Relaxed structures from a DFT study of interstitial H next to interstitial O in SiC (P63mc)

They can include metastable forms and reference structures, such as a clean host or a free molecule. Learned potentials proposed many of the starting structures, and made any amorphous part.

A periodic cell (C80HOSi80, charge -1), relaxed in r2SCAN:
162
Lattice="-6.1558 10.6621 0 7.6947 -2.6655 -10.0771 -12.3115 -5.3311 0" pbc="T T T"
Si -3.076 -5.334 -10.074
Si -7.701 -2.658 -10.067
Si -4.617 -2.665 -10.073
Si 4.618 -2.67 -10.069
Si 0.002 -0.004 -10.072
Si 3.076 0.004 -10.069
Si 6.152 -0.003 -10.069
Si 1.528 2.659 -10.069
Si -3.078 5.333 -10.071
Si -0.009 5.323 -10.067
Si 1.541 7.985 -10.067
C -8.897 0.196 -8.323
C -6.157 -5.332 -8.183
C -3.077 -5.329 -8.186
C -4.613 -2.668 -8.185
C -1.539 -2.672 -8.187
C 1.548 -2.654 -8.188
C 4.623 -2.663 -8.181
C -7.694 -2.644 -8.184
C -6.041 0.025 -8.201
C -3.049 -0.013 -8.19
C -0.005 -0.017 -8.185
C 3.086 0.009 -8.18
C -1.6 2.628 -8.227
C 1.516 2.583 -8.217
C -10.758 2.655 -8.184
C -4.61 2.681 -8.194
C -7.622 2.754 -8.202
C -3.095 5.332 -8.185
C -6.143 5.364 -8.191
C -0.083 5.352 -8.215
Si -4.617 -6.224 -7.558
Si -6.159 -3.552 -7.558
Si -3.078 -3.557 -7.558
Si 0.011 -3.538 -7.558
Si -7.55 -0.855 -7.59
Si -4.566 -0.89 -7.558
Si -1.525 -0.898 -7.557
Si 1.539 -0.878 -7.557
Si 4.613 -0.89 -7.556
Si -6.127 1.799 -7.562
Si -3.09 1.764 -7.569
Si 3.061 1.797 -7.551
Si -9.137 1.887 -7.592
Si -7.668 4.489 -7.559
Si -4.618 4.456 -7.559
Si -3.076 7.103 -7.557
Si 0.004 7.084 -7.551
Si -0.039 1.779 -7.542
Si -1.556 4.406 -7.542
O -9.798 -0.339 -7.383
Si 1.096 4.185 -7.339
H -0.148 3.466 -6.871
C -7.701 -6.222 -5.661
C -6.164 -3.556 -5.666
C -3.087 -3.562 -5.663
C -9.254 -3.547 -5.652
C -7.688 -0.881 -5.694
C -4.617 -0.893 -5.663
C -1.55 -0.907 -5.657
C 1.535 -0.893 -5.658
C -12.319 1.757 -5.652
C -9.228 1.779 -5.696
C -6.158 1.779 -5.667
C -3.096 1.766 -5.666
C -10.78 4.436 -5.666
C -7.701 4.447 -5.665
C -4.639 4.443 -5.66
C -6.159 7.109 -5.66
C -3.087 7.108 -5.658
C -0.033 1.719 -5.629
C -1.605 4.442 -5.63
C -10.905 -0.965 -5.466
Si -7.706 -2.655 -5.054
Si -9.295 -0.035 -5.121
Si -10.773 2.649 -5.055
Si -6.161 -5.334 -5.045
Si -4.624 -2.668 -5.043
Si -1.548 -2.676 -5.037
Si -6.162 0.002 -5.043
Si -3.083 -0.006 -5.037
Si -0.014 -0.03 -5.021
Si 3.072 0.005 -5.042
Si 1.493 2.617 -4.963
Si -7.7 2.659 -5.046
Si -4.623 2.665 -5.04
Si -1.561 2.652 -5.025
Si -9.242 5.325 -5.042
Si -6.167 5.331 -5.036
Si -3.111 5.334 -5.023
Si -0.066 5.316 -4.964
Si -4.619 7.998 -5.036
Si -1.54 7.99 -5.042
C -9.235 -5.328 -3.153
C -7.698 -2.659 -3.161
C -4.622 -2.667 -3.157
C -9.24 -0.005 -3.178
C -6.156 0.001 -3.154
C -13.848 2.663 -3.152
C -10.771 2.656 -3.162
C -7.697 2.66 -3.159
C -4.62 2.665 -3.15
C -12.313 5.33 -3.159
C -9.241 5.325 -3.154
C -10.784 -2.7 -3.092
C -12.346 0.006 -3.092
C -3.081 -0.003 -3.148
C -0.006 -0.018 -3.131
C -1.549 2.658 -3.134
C -6.165 5.328 -3.148
C -3.095 5.335 -3.132
C -7.702 7.988 -3.149
C -4.617 7.996 -3.143
Si -10.776 -4.464 -2.492
Si -7.693 -4.435 -2.53
Si -12.322 -1.785 -2.496
Si -9.24 -1.776 -2.524
Si -6.158 -1.774 -2.525
Si -3.084 -1.78 -2.519
Si -13.869 0.895 -2.492
Si -10.774 0.879 -2.524
Si -7.708 0.879 -2.532
Si -4.619 0.888 -2.517
Si -1.542 0.88 -2.508
Si -9.234 3.544 -2.528
Si -6.161 3.547 -2.52
Si -15.376 3.562 -2.531
Si -12.304 3.552 -2.53
Si -3.085 3.554 -2.509
Si -10.776 6.22 -2.526
Si -7.703 6.212 -2.514
Si -4.629 6.216 -2.511
Si -6.164 8.874 -2.511
C -10.768 -4.455 -0.605
C -12.316 -1.781 -0.607
C -9.233 -1.777 -0.624
C -6.151 -1.769 -0.63
C -13.856 0.898 -0.604
C -10.77 0.885 -0.624
C -7.695 0.886 -0.63
C -4.613 0.892 -0.621
C -1.536 0.884 -0.615
C -9.228 3.545 -0.638
C -6.156 3.549 -0.632
C -15.35 3.577 -0.648
C -12.289 3.561 -0.637
C -3.078 3.558 -0.615
C -13.836 6.236 -0.638
C -10.773 6.227 -0.637
C -7.704 6.212 -0.624
C -4.624 6.221 -0.62
C -9.236 8.886 -0.631
C -6.157 8.875 -0.62
Si -16.893 2.685 -0.061
Si -7.687 -2.652 -0.003
Si -9.231 -0.001 0.001
Si -6.154 0.005 0
Si -13.82 2.679 -0.004
Si -10.759 2.661 -0.003
Si -12.303 5.34 -0.007
Si -9.248 5.319 -0.01
Si -15.364 5.351 -0.006
